Relaxed crystal structures

Sr2CeMnO6 (P21/c), relaxed in r2SCAN:
{"group": "P2_1/c", "cell": {"a": 5.756, "b": 5.738, "c": 9.91, "beta": 125.07}, "sites": [["Sr", "4e", 0.2579, 0.0236, 0.7519], ["Ce", "2a", 0, 0, 0], ["Mn", "2d", 0.5, 0, 0.5], ["O", "4e", 0.2056, 0.0102, 0.2691], ["O", "4e", 0.277, 0.7058, 0.0338], ["O", "4e", 0.3309, 0.2401, 0.0337]]}

Sr3FeTiO7 (I4mm), relaxed in r2SCAN:
{"group": "I4mm", "cell": {"a": 3.881, "c": 20.082}, "sites": [["Sr", "2a", 0, 0, 0], ["Sr", "2a", 0, 0, 0.1779], ["Sr", "2a", 0, 0, 0.3662], ["Fe", "2a", 0, 0, 0.584], ["Ti", "2a", 0, 0, 0.7782], ["O", "2a", 0, 0, 0.4898], ["O", "2a", 0, 0, 0.6785], ["O", "2a", 0, 0, 0.8749], ["O", "4b", 0, 0.5, 0.0852], ["O", "4b", 0, 0.5, 0.2767]]}

SrLaMgRuO6 (P21), relaxed in r2SCAN:
{"group": "P2_1", "cell": {"a": 5.584, "b": 5.572, "c": 7.88, "beta": 90.11}, "sites": [["La", "2a", 0.7476, 0.031, -0.0001], ["Sr", "2a", 0.7571, 0.9828, 0.5], ["Ru", "2a", 0.2477, 0.0051, 0.7489], ["Mg", "2a", 0.749, 0.5061, 0.7462], ["O", "2a", 0.8168, 0.4944, 0.0041], ["O", "2a", 0.6911, 0.5131, 0.4904], ["O", "2a", 0.4675, 0.2755, 0.7927], ["O", "2a", 0.0371, 0.7314, 0.726], ["O", "2a", 0.9787, 0.2202, 0.7266], ["O", "2a", 0.5194, 0.7874, 0.7924]]}

Sr4FePtO8 (Cmmm), relaxed in r2SCAN:
{"group": "Cmmm", "cell": {"a": 5.533, "b": 12.376, "c": 5.544}, "sites": [["Sr", "4i", 0, 0.3572, 0], ["Sr", "4j", 0, 0.1417, 0.5], ["Fe", "2a", 0, 0, 0], ["Pt", "2c", 0.5, 0, 0.5], ["O", "4i", 0, 0.1528, 0], ["O", "4j", 0, 0.3352, 0.5], ["O", "8o", 0.2472, 0, 0.2439]]}
